Relaxed structures: Fm-3m KF(100) on C2/c Li3TaO4(001)

5 cells of KF(100) on 2 of Li3TaO4(001), with [031] along [100]; the film is strained by +1.4% and +1.1% in the plane and −0.2% along its normal. The learned potential PET-MAD placed the film on the substrate, for up to three pairs of terminations. DFT then relaxed up to 6 Å on each side of the interface, with the rest of the substrate held and the rest of the film rigid, and the same atoms of each slab alone.

The interface (35 F, 35 K, 60 Li, 80 O and 20 Ta atoms), relaxed in r2SCAN+rVV10:
230
Lattice="5.9516 5.9714 0 -5.9912 5.9714 0 0 0 51.2" pbc="T T F"
O -2.341 5.465 6.805
O 3.631 5.465 6.805
O 0.967 1.977 6.88
O 0.948 7.949 6.88
Li -0.744 0.831 7.011
Li -0.764 6.803 7.011
Li 2.076 3.593 7.1
Li -0.892 4.143 7.11
Li 2.057 9.565 7.1
Li -0.911 10.114 7.11
O -5.174 5.197 7.243
O 0.797 5.197 7.243
Ta -3.845 6.519 7.3
Ta 2.126 6.519 7.3
O -2.349 8.183 7.32
O 3.622 8.183 7.32
Li 0.748 2.277 9.132
Li 0.728 8.248 9.132
Ta -2.023 2.307 9.216
O -0.812 3.726 9.179
O -3.658 6.741 9.184
O 2.314 6.741 9.184
Ta -2.043 8.278 9.216
O -0.832 9.697 9.179
O -0.793 0.869 9.3
O -3.654 3.642 9.348
O 2.318 3.642 9.348
Li 0.451 5.229 9.254
O -0.812 6.841 9.3
Li 0.431 11.2 9.254
Li -2.142 5.285 9.427
Li 3.829 5.284 9.427
O -2.369 8.306 11.212
O 3.602 8.306 11.212
Li -0.503 0.767 11.304
Ta 2.029 3.725 11.309
O 0.794 5.15 11.257
Li -3.842 6.729 11.253
Li -0.523 6.738 11.304
Li 2.13 6.729 11.253
Ta 2.009 9.696 11.309
O 0.774 11.122 11.257
O 0.797 2.309 11.374
Li -0.767 3.742 11.422
O -2.329 5.137 11.413
O 3.643 5.137 11.413
O 0.777 8.28 11.374
Li -0.787 9.714 11.422
Li -2.251 2.259 13.27
O -3.647 3.819 13.274
O 2.324 3.819 13.274
O -0.829 6.665 13.317
O 5.142 6.665 13.317
Li -2.27 8.23 13.27
Li 0.752 1.988 13.365
Ta -2.254 5.432 13.373
Ta 3.718 5.433 13.373
O -3.678 6.667 13.42
O 2.294 6.667 13.42
Li 0.732 7.959 13.365
O -0.835 3.837 13.463
Li -5.244 5.316 13.454
Li 0.727 5.316 13.454
O -0.855 9.809 13.463
Li 2.236 3.648 15.344
O -2.173 5.127 15.334
O 3.798 5.127 15.334
Li 2.216 9.62 15.344
O 0.669 2.297 15.377
Ta -0.755 3.532 15.424
Li -3.76 6.976 15.432
Li 2.211 6.976 15.432
O 0.65 8.268 15.377
Ta -0.775 9.503 15.424
O -2.179 2.3 15.48
O 0.639 5.145 15.523
Li -0.758 6.706 15.527
Li 5.213 6.706 15.527
O -2.199 8.271 15.48
O 0.619 11.117 15.523
O -0.673 3.829 17.39
Li -2.239 5.22 17.385
Li 3.733 5.22 17.385
O -3.809 6.656 17.433
O 2.163 6.656 17.433
O -0.693 9.8 17.39
O -3.796 3.807 17.536
O 2.175 3.807 17.536
Ta -5.036 5.227 17.489
Ta 0.936 5.227 17.489
Li -2.519 8.221 17.481
Li 3.452 8.221 17.481
O -0.645 0.669 17.579
Li 0.829 2.236 17.569
O -0.665 6.641 17.579
Li 0.809 8.208 17.569
O 0.63 5.307 19.449
O 0.61 11.278 19.449
Li -3.487 3.726 19.547
Li -0.844 3.74 19.459
Li 2.484 3.726 19.547
Ta -0.97 6.72 19.539
Ta 5.001 6.72 19.539
O -2.21 8.14 19.492
O 3.761 8.14 19.492
Li -0.864 9.711 19.459
O 0.658 2.147 19.638
O -2.198 5.292 19.595
O 3.774 5.292 19.595
Li -3.768 6.727 19.642
Li 2.204 6.727 19.642
O 0.639 8.119 19.638
O -0.64 0.822 21.494
O 2.183 3.664 21.547
Li -5.231 5.244 21.492
Li 0.712 5.254 21.517
O -0.7 6.809 21.509
Li -2.259 2.345 21.646
Ta 0.771 2.44 21.609
Li 3.703 4.952 21.607
Li -2.29 5.05 21.628
Ta 0.713 8.419 21.6
O 2.126 9.672 21.558
O -0.664 3.668 21.656
O 2.113 6.835 21.705
Li -2.261 8.261 21.697
O -0.717 9.648 21.668
O -3.828 6.818 21.767
Li 5.118 6.527 23.369
O 0.797 8.151 23.543
O 0.833 2.154 23.585
Li -0.748 4.031 23.588
O 3.595 5.299 23.587
O -2.408 5.257 23.671
O 0.743 5.3 23.706
Ta 2.156 6.518 23.695
Li -0.809 6.74 23.683
O 3.668 8.109 23.696
Li 2.119 9.715 23.665
Li -0.788 9.841 23.744
Li 2.369 3.72 23.847
O -5.26 5.308 23.822
Ta -3.815 6.526 23.787
O -2.293 8.118 23.919
Li 0.901 2.481 25.529
Ta -2.038 2.341 25.571
O -0.667 3.622 25.552
Li 0.345 5.278 25.601
O 2.189 6.892 25.606
Li -2.163 5.141 25.687
O -3.777 6.807 25.7
Li 0.03 11.407 25.751
Ta -2.088 8.257 25.89
O 2.421 3.558 25.973
O -0.989 6.659 25.963
O -0.726 9.545 25.962
O -3.303 3.567 26.211
O 4.81 6.851 26.33
Li 1.024 8.555 26.436
Li 3.063 5.364 26.518
F -2.271 8 27.975
K 1.225 2.934 28.438
K -3.475 5.213 28.369
F 2.608 5.37 28.422
K 0.081 6.381 28.498
F 1.133 8.705 28.494
K -0.961 10.273 28.629
F -1.106 4.109 28.771
K 3.788 7.694 28.774
F 0.345 0.53 28.883
F 1.392 2.934 31.196
F -3.412 5.291 31.193
K 2.508 5.298 31.184
F 0.112 6.514 31.182
K -2.275 7.675 31.19
K 1.311 8.89 31.176
F -1.1 10.049 31.227
K 0.203 0.532 31.325
K -1.04 4.101 31.28
F 3.693 7.664 31.301
F 0.156 0.519 33.864
K 1.342 2.907 33.864
F -1.05 4.102 33.864
K -3.443 5.296 33.864
F 2.529 5.296 33.864
K 0.136 6.49 33.864
F -2.256 7.684 33.864
K 3.715 7.684 33.864
F 1.323 8.879 33.864
K -1.07 10.073 33.864
K 0.156 0.519 36.497
F 1.342 2.907 36.497
K -1.05 4.102 36.497
F -3.443 5.296 36.497
K 2.529 5.296 36.497
F 0.136 6.49 36.497
K -2.256 7.684 36.497
F 3.715 7.684 36.497
K 1.323 8.879 36.497
F -1.07 10.073 36.497
F 0.156 0.519 39.13
K 1.342 2.907 39.13
F -1.05 4.102 39.13
K -3.443 5.296 39.13
F 2.529 5.296 39.13
K 0.136 6.49 39.13
F -2.256 7.684 39.13
K 3.715 7.684 39.13
F 1.323 8.879 39.13
K -1.07 10.073 39.13
K 0.164 0.528 41.765
F 1.346 2.908 41.777
K -1.043 4.111 41.765
F -3.439 5.296 41.777
K 2.536 5.305 41.765
F 0.14 6.491 41.777
K -2.249 7.694 41.765
F 3.719 7.685 41.777
K 1.33 8.888 41.765
F -1.066 10.074 41.777
F 0.154 0.518 44.379
K 1.342 2.907 44.401
F -1.052 4.101 44.379
K -3.443 5.295 44.401
F 2.526 5.295 44.379
K 0.135 6.49 44.401
F -2.259 7.683 44.379
K 3.714 7.684 44.401
F 1.32 8.878 44.379
K -1.071 10.072 44.401

The strained slab of Fm-3m KF(100) alone (35 F and 35 K atoms), relaxed in r2SCAN+rVV10:
70
Lattice="5.9516 5.9714 0 -5.9912 5.9714 0 0 0 30.24" pbc="T T F"
F 0.167 0.505 7.233
K 1.354 2.894 7.216
F -1.039 4.088 7.233
K -3.431 5.282 7.216
F 2.54 5.282 7.233
K 0.148 6.476 7.216
F -2.245 7.671 7.233
K 3.727 7.671 7.216
F 1.334 8.865 7.233
K -1.058 10.059 7.216
F 1.353 2.894 9.845
F -3.432 5.282 9.845
F 0.147 6.477 9.845
F 3.726 7.671 9.845
F -1.059 10.06 9.845
K 0.168 0.505 9.855
K -1.038 4.088 9.855
K 2.541 5.282 9.855
K -2.244 7.671 9.855
K 1.334 8.865 9.855
F 0.168 0.505 12.487
K 1.355 2.893 12.487
F -1.038 4.088 12.487
K -3.43 5.282 12.487
F 2.541 5.282 12.487
K 0.148 6.476 12.487
F -2.244 7.67 12.487
K 3.727 7.67 12.487
F 1.335 8.865 12.487
K -1.058 10.059 12.487
K 0.168 0.505 15.12
F 1.355 2.893 15.12
K -1.038 4.088 15.12
F -3.43 5.282 15.12
K 2.541 5.282 15.12
F 0.148 6.476 15.12
K -2.244 7.67 15.12
F 3.727 7.67 15.12
K 1.335 8.865 15.12
F -1.058 10.059 15.12
F 0.168 0.505 17.753
K 1.355 2.893 17.753
F -1.038 4.088 17.753
K -3.43 5.282 17.753
F 2.541 5.282 17.753
K 0.148 6.476 17.753
F -2.244 7.67 17.753
K 3.727 7.67 17.753
F 1.335 8.865 17.753
K -1.058 10.059 17.753
K 0.176 0.514 20.388
F 1.358 2.894 20.4
K -1.03 4.097 20.388
F -3.427 5.282 20.4
K 2.548 5.291 20.388
F 0.152 6.477 20.4
K -2.236 7.68 20.388
F 3.731 7.671 20.4
K 1.342 8.874 20.388
F -1.054 10.059 20.4
F 0.166 0.504 23.002
K 1.354 2.893 23.024
F -1.04 4.086 23.002
K -3.431 5.281 23.024
F 2.539 5.281 23.002
K 0.148 6.476 23.024
F -2.246 7.669 23.002
K 3.727 7.67 23.024
F 1.333 8.864 23.002
K -1.058 10.058 23.024

The interface (35 F, 35 K, 60 Li, 80 O and 20 Ta atoms), relaxed in r2SCAN+rVV10:
230
Lattice="5.9516 5.9714 0 -5.9912 5.9714 0 0 0 51.2" pbc="T T F"
O -0.949 3.635 6.785
O -3.479 6.938 6.83
O 2.492 6.938 6.83
O -0.969 9.607 6.785
Li 0.892 2.075 6.99
Li -2.321 5.215 7.037
Li 3.65 5.215 7.037
Li 0.873 8.047 6.99
Li 0.328 5.115 7.067
Li 0.308 11.086 7.067
O -0.701 0.812 7.195
O -0.721 6.783 7.195
Ta -2.029 2.138 7.259
O -3.65 3.66 7.273
O 2.321 3.66 7.273
Ta -2.049 8.109 7.259
O -2.255 2.321 9.141
O 0.756 5.145 9.129
Li -3.846 6.714 9.111
Li 2.125 6.714 9.111
O -2.275 8.293 9.141
O 0.736 11.117 9.129
Li -0.452 0.715 9.21
Ta 2.016 3.764 9.17
Li -0.472 6.687 9.21
Ta 1.996 9.735 9.17
O 0.841 2.291 9.265
O -2.344 5.139 9.301
O 3.627 5.139 9.301
O 0.821 8.263 9.265
Li -0.775 3.753 9.355
Li -0.795 9.725 9.355
O -3.632 3.819 11.167
O 2.339 3.819 11.167
O -0.824 6.645 11.207
O 5.147 6.645 11.207
Li -2.291 8.23 11.207
Li 3.681 8.23 11.207
Li 0.757 1.998 11.254
Ta -2.261 5.429 11.264
Ta 3.711 5.429 11.264
O -3.675 6.668 11.323
O 2.296 6.668 11.323
Li 0.737 7.97 11.254
O -0.828 3.833 11.363
Li -5.246 5.319 11.372
Li 0.726 5.319 11.372
O -0.848 9.804 11.363
Li 2.236 3.648 13.237
O -2.173 5.127 13.227
O 3.798 5.127 13.227
Li 2.216 9.62 13.237
O 0.669 2.297 13.27
Ta -0.755 3.532 13.317
Li -3.76 6.976 13.325
Li 2.211 6.976 13.325
O 0.65 8.268 13.27
Ta -0.775 9.503 13.317
O -2.179 2.3 13.373
O 0.639 5.145 13.416
Li -0.758 6.706 13.42
Li 5.213 6.706 13.42
O -2.199 8.271 13.373
O 0.619 11.117 13.416
O -0.673 3.829 15.283
Li -2.239 5.22 15.278
Li 3.733 5.22 15.278
O -3.809 6.656 15.325
O 2.163 6.656 15.325
O -0.693 9.8 15.283
O -3.796 3.807 15.429
O 2.175 3.807 15.429
Ta -5.036 5.227 15.382
Ta 0.936 5.227 15.382
Li -2.519 8.221 15.374
Li 3.452 8.221 15.374
O -0.645 0.669 15.472
Li 0.829 2.236 15.462
O -0.665 6.641 15.472
Li 0.809 8.208 15.462
O 0.63 5.307 17.342
O 0.61 11.278 17.342
Li -3.487 3.726 17.44
Li -0.844 3.74 17.352
Li 2.484 3.726 17.44
Ta -0.97 6.72 17.432
Ta 5.001 6.72 17.432
O -2.21 8.14 17.385
O 3.761 8.14 17.385
Li -0.864 9.711 17.352
O 0.658 2.147 17.531
O -2.198 5.292 17.488
O 3.774 5.292 17.488
Li -3.768 6.727 17.536
Li 2.204 6.727 17.536
O 0.639 8.119 17.531
O -0.654 0.831 19.398
O 2.164 3.676 19.441
Li -5.248 5.242 19.394
Li 0.723 5.242 19.394
O -0.674 6.802 19.398
O 2.144 9.648 19.441
Ta 0.74 2.445 19.497
O -0.685 3.679 19.544
Li -2.246 4.971 19.489
Li 3.725 4.971 19.489
Ta 0.72 8.416 19.497
O -0.704 9.651 19.544
Li -2.251 2.328 19.577
O -3.833 6.82 19.587
O 2.139 6.82 19.587
Li -2.271 8.299 19.577
O 0.801 2.131 21.443
O -2.337 5.255 21.493
O 3.643 5.299 21.506
Ta -3.738 6.496 21.542
Li -0.769 6.628 21.458
Li 5.21 6.641 21.452
O 0.802 8.119 21.463
Li 2.253 3.722 21.589
Li -0.839 3.935 21.567
O -5.175 5.28 21.62
O 0.796 5.298 21.604
Ta 2.214 6.538 21.556
O -2.359 8.119 21.638
Li -0.774 9.943 21.565
O 3.596 8.139 21.71
Li 2.21 9.673 21.675
Li 0.735 2.212 23.355
Li 0.366 5.216 23.536
O -3.678 6.814 23.489
O 2.322 6.78 23.54
O 2.242 3.609 23.629
O -0.858 3.651 23.601
Li 3.869 5.247 23.565
Ta -2.062 8.17 23.629
O -0.889 9.659 23.562
Ta -2.069 2.207 23.727
O -0.823 6.777 23.652
Li 0.757 8.252 23.651
Li 0.537 11.17 23.672
O -0.759 0.839 23.752
O 2.242 9.626 23.85
Li -2.325 5.22 23.863
Ta 2.021 3.836 25.502
O 0.665 5.132 25.495
Li 2.128 6.668 25.543
Li -0.398 6.714 25.559
O 3.619 8.242 25.645
O -2.316 8.323 25.551
Li -0.077 0.913 25.67
Li -0.866 3.894 25.651
O 0.844 8.194 25.828
Ta 2.02 9.744 25.826
Li -0.993 9.919 25.793
O 0.666 11.051 25.84
O -2.429 5.016 25.95
O 3.354 5.031 26.056
O 1.026 2.416 26.236
Li -3.173 6.818 26.484
F 2.09 9.504 27.899
K 3.294 6.655 28.35
F -2.851 6.865 28.382
K -0.36 8.008 28.449
K -1.444 4.491 28.537
K -5.298 5.777 28.603
F 0.864 5.689 28.728
F -0.51 2.072 28.848
K 1.96 3.253 28.767
F -1.484 10.281 28.782
F -1.616 4.464 31.214
F -5.1 5.61 31.225
K -2.746 6.842 31.19
F 3.172 6.84 31.219
F -0.355 8.027 31.188
K 2.009 9.199 31.225
K -0.41 2.045 31.318
F 2.014 3.216 31.31
K 4.409 4.45 31.281
K 0.822 5.638 31.267
F -0.364 2.049 33.88
K 2.021 3.243 33.88
K -1.566 4.438 33.88
F 4.405 4.438 33.88
K -5.153 5.632 33.88
F 0.819 5.632 33.88
F -2.768 6.826 33.88
K 3.203 6.826 33.88
K -0.384 8.02 33.88
F 2.001 9.215 33.88
K -0.364 2.049 36.514
F 2.021 3.243 36.514
F -1.566 4.438 36.514
K 4.405 4.438 36.514
F -5.153 5.632 36.514
K 0.819 5.632 36.514
K -2.768 6.826 36.514
F 3.203 6.826 36.514
F -0.384 8.02 36.514
K 2.001 9.215 36.514
F -0.364 2.049 39.147
K 2.021 3.243 39.147
K -1.566 4.438 39.147
F 4.405 4.438 39.147
K -5.153 5.632 39.147
F 0.819 5.632 39.147
F -2.768 6.826 39.147
K 3.203 6.826 39.147
K -0.384 8.02 39.147
F 2.001 9.215 39.147
K -0.355 2.057 41.782
F 2.021 3.247 41.794
F -1.565 4.441 41.794
K 4.415 4.445 41.782
F -5.152 5.636 41.794
K 0.828 5.639 41.782
K -2.759 6.834 41.782
F 3.204 6.83 41.794
F -0.383 8.024 41.794
K 2.01 9.222 41.782
F -0.365 2.047 44.396
K 2.02 3.243 44.418
K -1.567 4.437 44.418
F 4.404 4.435 44.396
K -5.153 5.631 44.418
F 0.817 5.63 44.396
F -2.769 6.824 44.396
K 3.203 6.825 44.418
K -0.384 8.02 44.418
F 2 9.212 44.396
